Relaxed structures from a DFT study of Ru(dmbd) adsorbed on Al-terminated RuAl(100)

They can include metastable forms and reference structures, such as a clean host or a free molecule. Learned potentials proposed many of the starting structures, and made any amorphous part.

A slab (Al48C6H10Ru37), relaxed in rev-vdW-DF2 with the first 48 atoms held:
101
Lattice="10.7907 0 0 -4.1503 9.9606 0 0 0 27.5" pbc="T T F"
Al 0 0 6
Al 4.15 0.83 6
Al 8.3 1.66 6
Al 1.66 2.49 6
Al 5.81 3.32 6
Al -0.83 4.15 6
Al 3.32 4.98 6
Al 7.471 5.81 6
Al 0.83 6.64 6
Al 4.98 7.471 6
Al -1.66 8.3 6
Al 2.49 9.131 6
Ru 2.075 0.415 7.496
Ru 6.225 1.245 7.496
Ru -0.415 2.075 7.496
Ru 3.735 2.905 7.496
Ru 7.886 3.735 7.496
Ru 1.245 4.565 7.496
Ru 5.395 5.395 7.496
Ru -1.245 6.225 7.496
Ru 2.905 7.056 7.496
Ru 7.055 7.886 7.496
Ru 0.415 8.716 7.496
Ru 4.565 9.546 7.496
Al 0 0 8.993
Al 4.15 0.83 8.993
Al 8.3 1.66 8.993
Al 1.66 2.49 8.993
Al 5.81 3.32 8.993
Al -0.83 4.15 8.993
Al 3.32 4.98 8.993
Al 7.471 5.81 8.993
Al 0.83 6.64 8.993
Al 4.98 7.471 8.993
Al -1.66 8.3 8.993
Al 2.49 9.131 8.993
Ru 2.075 0.415 10.489
Ru 6.225 1.245 10.489
Ru -0.415 2.075 10.489
Ru 3.735 2.905 10.489
Ru 7.886 3.735 10.489
Ru 1.245 4.565 10.489
Ru 5.395 5.395 10.489
Ru -1.245 6.225 10.489
Ru 2.905 7.056 10.489
Ru 7.055 7.886 10.489
Ru 0.415 8.716 10.489
Ru 4.565 9.546 10.489
Al -0.001 0.003 11.977
Al 4.15 0.83 11.976
Al 8.303 1.657 11.978
Al 1.65 2.484 11.97
Al 5.809 3.317 11.97
Al -0.827 4.148 11.967
Al 3.324 4.983 11.963
Al 7.464 5.817 11.967
Al 0.826 6.651 11.972
Al 4.981 7.469 11.976
Al -1.654 8.306 11.974
Al 2.493 9.126 11.979
Ru 2.093 0.422 13.548
Ru 6.226 1.243 13.451
Ru 3.734 2.914 13.498
Ru 7.88 3.742 13.49
Ru 1.242 4.563 13.523
Ru -1.249 6.23 13.537
Ru 2.906 7.045 13.53
Ru 7.053 7.886 13.535
Ru 0.423 8.737 13.548
Ru 4.559 9.555 13.547
Ru -0.435 2.07 13.557
Ru 5.4 5.365 13.554
Al 0.012 0.005 14.798
Al 1.66 2.496 14.79
Al -0.846 4.15 14.789
Al 3.32 4.967 14.798
Al 7.469 5.794 14.797
Al 0.83 6.636 14.784
Al 4.983 7.452 14.786
Al -1.662 8.307 14.795
Al 4.146 0.887 14.896
Al 8.271 1.709 14.896
Al 5.827 3.25 14.885
Al 2.511 9.065 14.877
Ru 6.248 1.044 16.274
H 3.699 1.022 17.795
H 8.522 2.116 17.835
C 4.754 1.299 17.885
C 7.45 1.908 17.91
H 0.011 8.684 18.048
H 1.667 8.035 18.068
H 3.727 8.5 18.087
H 4.942 9.798 18.099
C 5.667 0.249 18.219
C 7.074 0.566 18.234
H 4.899 2.321 18.247
H 6.871 2.765 18.267
C 1.012 8.815 18.483
C 3.973 9.483 18.513
H 0.93 8.638 19.57
H 4.102 9.352 19.602

A slab (Al48C6H10Ru37), relaxed in rev-vdW-DF2 with the first 48 atoms held:
101
Lattice="10.7907 0 0 -4.1503 9.9606 0 0 0 27.5" pbc="T T F"
Al 0 0 6
Al 4.15 0.83 6
Al 8.3 1.66 6
Al 1.66 2.49 6
Al 5.81 3.32 6
Al -0.83 4.15 6
Al 3.32 4.98 6
Al 7.471 5.81 6
Al 0.83 6.64 6
Al 4.98 7.471 6
Al -1.66 8.3 6
Al 2.49 9.131 6
Ru 2.075 0.415 7.496
Ru 6.225 1.245 7.496
Ru -0.415 2.075 7.496
Ru 3.735 2.905 7.496
Ru 7.886 3.735 7.496
Ru 1.245 4.565 7.496
Ru 5.395 5.395 7.496
Ru -1.245 6.225 7.496
Ru 2.905 7.056 7.496
Ru 7.055 7.886 7.496
Ru 0.415 8.716 7.496
Ru 4.565 9.546 7.496
Al 0 0 8.993
Al 4.15 0.83 8.993
Al 8.3 1.66 8.993
Al 1.66 2.49 8.993
Al 5.81 3.32 8.993
Al -0.83 4.15 8.993
Al 3.32 4.98 8.993
Al 7.471 5.81 8.993
Al 0.83 6.64 8.993
Al 4.98 7.471 8.993
Al -1.66 8.3 8.993
Al 2.49 9.131 8.993
Ru 2.075 0.415 10.489
Ru 6.225 1.245 10.489
Ru -0.415 2.075 10.489
Ru 3.735 2.905 10.489
Ru 7.886 3.735 10.489
Ru 1.245 4.565 10.489
Ru 5.395 5.395 10.489
Ru -1.245 6.225 10.489
Ru 2.905 7.056 10.489
Ru 7.055 7.886 10.489
Ru 0.415 8.716 10.489
Ru 4.565 9.546 10.489
Al 4.142 0.823 11.969
Al 8.299 1.657 11.971
Al 1.663 2.489 11.967
Al 5.815 3.323 11.963
Al -0.836 4.158 11.967
Al 3.316 4.988 11.97
Al 7.47 5.812 11.978
Al 0.833 6.646 11.973
Al 4.986 7.466 11.979
Al -1.663 8.303 11.979
Al 2.491 9.131 11.976
Al -4.146 9.957 11.978
Ru 6.225 1.252 13.498
Ru -0.42 2.084 13.491
Ru 3.733 2.903 13.522
Ru 1.241 4.571 13.537
Ru 5.396 5.384 13.531
Ru -1.247 6.226 13.534
Ru 2.909 7.072 13.535
Ru 4.568 9.544 13.451
Ru 2.06 0.412 13.553
Ru 7.89 3.706 13.554
Ru 7.044 7.898 13.56
Ru 0.438 8.723 13.551
Al 4.154 0.837 14.792
Al 1.648 2.492 14.787
Al 5.811 3.305 14.798
Al -0.832 4.137 14.797
Al 3.32 4.975 14.783
Al 7.473 5.792 14.787
Al 0.829 6.647 14.796
Al -1.646 8.306 14.797
Al -0.013 0.061 14.895
Al 8.315 1.589 14.885
Al 4.983 7.401 14.877
Al 2.505 9.181 14.897
Ru 4.635 9.353 16.273
H 0.374 0.356 17.767
C 10.084 0.204 17.868
H 2.143 9.466 17.86
C 3.212 9.689 17.926
H -3.313 8.02 18.017
H 4.124 6.416 18.103
H 6.202 6.782 18.055
H 2.501 7.142 18.107
H 9.561 1.092 18.233
C 4.08 8.595 18.239
C 5.501 8.845 18.21
H 7.568 0.741 18.282
C 3.515 7.229 18.523
C 6.508 7.755 18.464
H 6.664 7.625 19.549
H 3.443 7.062 19.613

A slab (Al48C6H10Ru37), relaxed in rev-vdW-DF2 with the first 48 atoms held:
101
Lattice="10.7907 0 0 -4.1503 9.9606 0 0 0 27.5" pbc="T T F"
Al 0 0 6
Al 4.15 0.83 6
Al 8.3 1.66 6
Al 1.66 2.49 6
Al 5.81 3.32 6
Al -0.83 4.15 6
Al 3.32 4.98 6
Al 7.471 5.81 6
Al 0.83 6.64 6
Al 4.98 7.471 6
Al -1.66 8.3 6
Al 2.49 9.131 6
Ru 2.075 0.415 7.496
Ru 6.225 1.245 7.496
Ru -0.415 2.075 7.496
Ru 3.735 2.905 7.496
Ru 7.886 3.735 7.496
Ru 1.245 4.565 7.496
Ru 5.395 5.395 7.496
Ru -1.245 6.225 7.496
Ru 2.905 7.056 7.496
Ru 7.055 7.886 7.496
Ru 0.415 8.716 7.496
Ru 4.565 9.546 7.496
Al 0 0 8.993
Al 4.15 0.83 8.993
Al 8.3 1.66 8.993
Al 1.66 2.49 8.993
Al 5.81 3.32 8.993
Al -0.83 4.15 8.993
Al 3.32 4.98 8.993
Al 7.471 5.81 8.993
Al 0.83 6.64 8.993
Al 4.98 7.471 8.993
Al -1.66 8.3 8.993
Al 2.49 9.131 8.993
Ru 2.075 0.415 10.489
Ru 6.225 1.245 10.489
Ru -0.415 2.075 10.489
Ru 3.735 2.905 10.489
Ru 7.886 3.735 10.489
Ru 1.245 4.565 10.489
Ru 5.395 5.395 10.489
Ru -1.245 6.225 10.489
Ru 2.905 7.056 10.489
Ru 7.055 7.886 10.489
Ru 0.415 8.716 10.489
Ru 4.565 9.546 10.489
Al 4.138 0.825 11.97
Al 8.299 1.657 11.971
Al 1.663 2.488 11.968
Al 5.813 3.323 11.963
Al -0.836 4.157 11.968
Al 3.315 4.993 11.973
Al 7.472 5.805 11.974
Al 0.839 6.645 11.976
Al 4.981 7.466 11.978
Al -1.659 8.303 11.974
Al 2.489 9.13 11.977
Al -4.15 9.958 11.977
Ru 6.222 1.255 13.499
Ru -0.42 2.08 13.49
Ru 3.73 2.904 13.525
Ru 1.242 4.569 13.535
Ru 5.397 5.387 13.53
Ru -1.247 6.224 13.536
Ru 7.055 7.892 13.532
Ru 0.428 8.722 13.543
Ru 4.563 9.543 13.452
Ru 2.049 0.408 13.559
Ru 7.889 3.704 13.555
Ru 2.918 7.082 13.563
Al 4.144 0.836 14.787
Al 1.641 2.489 14.791
Al 5.809 3.31 14.798
Al -0.831 4.132 14.797
Al 3.32 4.977 14.785
Al 7.473 5.792 14.786
Al 0.828 6.646 14.794
Al -1.651 8.304 14.798
Al 10.745 0.034 14.898
Al 8.32 1.59 14.887
Al 5.021 7.412 14.88
Al 2.462 9.192 14.897
Ru 4.532 9.339 16.274
H 1.92 9.138 17.702
C 2.952 9.487 17.824
H 0.017 0.59 17.916
C 9.75 0.31 17.957
H 4.22 6.339 18.047
H 2.527 6.876 17.956
H 6.241 6.939 18.149
H 7.164 0.554 18.192
H -3.423 8.314 18.215
C 3.921 8.499 18.191
H 9.103 1.125 18.295
C 5.302 8.906 18.266
C 3.499 7.073 18.433
C 6.405 7.933 18.587
H 3.383 6.888 19.515
H 6.497 7.805 19.68

A slab (Al48C6H10Ru37), relaxed in rev-vdW-DF2 with the first 48 atoms held:
101
Lattice="10.7907 0 0 -4.1503 9.9606 0 0 0 27.5" pbc="T T F"
Al 0 0 6
Al 4.15 0.83 6
Al 8.3 1.66 6
Al 1.66 2.49 6
Al 5.81 3.32 6
Al -0.83 4.15 6
Al 3.32 4.98 6
Al 7.471 5.81 6
Al 0.83 6.64 6
Al 4.98 7.471 6
Al -1.66 8.3 6
Al 2.49 9.131 6
Ru 2.075 0.415 7.496
Ru 6.225 1.245 7.496
Ru -0.415 2.075 7.496
Ru 3.735 2.905 7.496
Ru 7.886 3.735 7.496
Ru 1.245 4.565 7.496
Ru 5.395 5.395 7.496
Ru -1.245 6.225 7.496
Ru 2.905 7.056 7.496
Ru 7.055 7.886 7.496
Ru 0.415 8.716 7.496
Ru 4.565 9.546 7.496
Al 0 0 8.993
Al 4.15 0.83 8.993
Al 8.3 1.66 8.993
Al 1.66 2.49 8.993
Al 5.81 3.32 8.993
Al -0.83 4.15 8.993
Al 3.32 4.98 8.993
Al 7.471 5.81 8.993
Al 0.83 6.64 8.993
Al 4.98 7.471 8.993
Al -1.66 8.3 8.993
Al 2.49 9.131 8.993
Ru 2.075 0.415 10.489
Ru 6.225 1.245 10.489
Ru -0.415 2.075 10.489
Ru 3.735 2.905 10.489
Ru 7.886 3.735 10.489
Ru 1.245 4.565 10.489
Ru 5.395 5.395 10.489
Ru -1.245 6.225 10.489
Ru 2.905 7.056 10.489
Ru 7.055 7.886 10.489
Ru 0.415 8.716 10.489
Ru 4.565 9.546 10.489
Al 0.002 0.008 11.975
Al 4.149 0.818 11.97
Al 8.312 1.66 11.972
Al 1.659 2.49 11.976
Al 5.812 3.324 11.963
Al -0.836 4.151 11.979
Al 3.318 4.978 11.971
Al 7.468 5.81 11.976
Al 0.826 6.641 11.977
Al 4.989 7.468 11.967
Al -1.658 8.301 11.976
Al 2.487 9.133 11.968
Ru 2.075 0.434 13.547
Ru 6.225 1.241 13.524
Ru 3.744 2.907 13.498
Ru 7.875 3.733 13.53
Ru 1.243 4.564 13.452
Ru -1.236 6.225 13.542
Ru 2.913 7.053 13.49
Ru 7.056 7.884 13.535
Ru 4.571 9.544 13.536
Ru -0.398 2.093 13.553
Ru 5.366 5.388 13.554
Ru 0.418 8.694 13.558
Al 0.006 0.001 14.795
Al 4.156 0.831 14.789
Al 8.296 1.659 14.784
Al 5.799 3.315 14.798
Al 7.452 5.806 14.786
Al 4.965 7.463 14.797
Al -1.661 8.313 14.798
Al 2.496 9.115 14.79
Al 1.718 2.503 14.898
Al -0.901 4.151 14.877
Al 3.248 4.97 14.886
Al 0.884 6.627 14.896
Ru 1.051 4.498 16.274
H 1.962 2.11 17.79
H 1.217 7 17.839
C 1.835 3.194 17.882
C 1.416 5.926 17.913
H -0.348 1.701 18.039
H 9.235 3.007 18.065
H -1.875 5.094 18.088
H -1.109 6.699 18.109
C 0.524 3.659 18.217
H 2.733 3.701 18.246
C 0.305 5.084 18.236
H 2.425 5.701 18.269
C -0.59 2.68 18.477
C -1.049 5.679 18.517
H -0.724 2.535 19.564
H -1.219 5.746 19.607

A slab (Al48C6H10Ru37), relaxed in rev-vdW-DF2 with the first 48 atoms held:
101
Lattice="10.7907 0 0 -4.1503 9.9606 0 0 0 27.5" pbc="T T F"
Al 0 0 6
Al 4.15 0.83 6
Al 8.3 1.66 6
Al 1.66 2.49 6
Al 5.81 3.32 6
Al -0.83 4.15 6
Al 3.32 4.98 6
Al 7.471 5.81 6
Al 0.83 6.64 6
Al 4.98 7.471 6
Al -1.66 8.3 6
Al 2.49 9.131 6
Ru 2.075 0.415 7.496
Ru 6.225 1.245 7.496
Ru -0.415 2.075 7.496
Ru 3.735 2.905 7.496
Ru 7.886 3.735 7.496
Ru 1.245 4.565 7.496
Ru 5.395 5.395 7.496
Ru -1.245 6.225 7.496
Ru 2.905 7.056 7.496
Ru 7.055 7.886 7.496
Ru 0.415 8.716 7.496
Ru 4.565 9.546 7.496
Al 0 0 8.993
Al 4.15 0.83 8.993
Al 8.3 1.66 8.993
Al 1.66 2.49 8.993
Al 5.81 3.32 8.993
Al -0.83 4.15 8.993
Al 3.32 4.98 8.993
Al 7.471 5.81 8.993
Al 0.83 6.64 8.993
Al 4.98 7.471 8.993
Al -1.66 8.3 8.993
Al 2.49 9.131 8.993
Ru 2.075 0.415 10.489
Ru 6.225 1.245 10.489
Ru -0.415 2.075 10.489
Ru 3.735 2.905 10.489
Ru 7.886 3.735 10.489
Ru 1.245 4.565 10.489
Ru 5.395 5.395 10.489
Ru -1.245 6.225 10.489
Ru 2.905 7.056 10.489
Ru 7.055 7.886 10.489
Ru 0.415 8.716 10.489
Ru 4.565 9.546 10.489
Al 4.152 0.829 11.967
Al 8.305 1.663 11.963
Al 1.654 2.497 11.967
Al 5.807 3.327 11.97
Al -0.831 4.152 11.979
Al 3.322 4.985 11.973
Al 7.476 5.806 11.979
Al 0.827 6.643 11.98
Al 4.982 7.471 11.975
Al -1.656 8.296 11.979
Al 2.482 9.123 11.969
Al 6.639 9.958 11.971
Ru 2.07 0.424 13.491
Ru 6.224 1.243 13.521
Ru 3.731 2.911 13.538
Ru 7.886 3.725 13.531
Ru 1.242 4.566 13.534
Ru 5.398 5.41 13.532
Ru 7.059 7.883 13.45
Ru 4.565 9.552 13.498
Ru -0.411 2.047 13.555
Ru -1.258 6.238 13.564
Ru 2.929 7.063 13.552
Ru 0.401 8.713 13.553
Al 4.139 0.832 14.787
Al 8.301 1.645 14.798
Al 1.657 2.477 14.798
Al 5.81 3.315 14.784
Al -0.828 4.132 14.788
Al 3.319 4.987 14.797
Al 0.844 6.646 14.796
Al 2.495 9.137 14.792
Al 7.467 5.741 14.879
Al 4.999 7.519 14.897
Al -1.67 8.364 14.896
Al 6.654 9.889 14.885
Ru 7.136 7.699 16.274
H -1.24 8.622 17.746
H 4.66 7.881 17.877
C 5.735 8.079 17.934
C -2.323 8.496 17.852
H -0.828 6.317 18.01
H 6.572 4.79 18.122
H 8.658 5.109 18.064
H 4.967 5.554 18.157
C -2.784 7.189 18.208
H -2.823 9.399 18.213
C 6.581 6.97 18.251
H 5.967 9.091 18.28
C -1.801 6.078 18.464
C 5.991 5.618 18.552
H -1.641 5.952 19.549
H 5.939 5.458 19.643
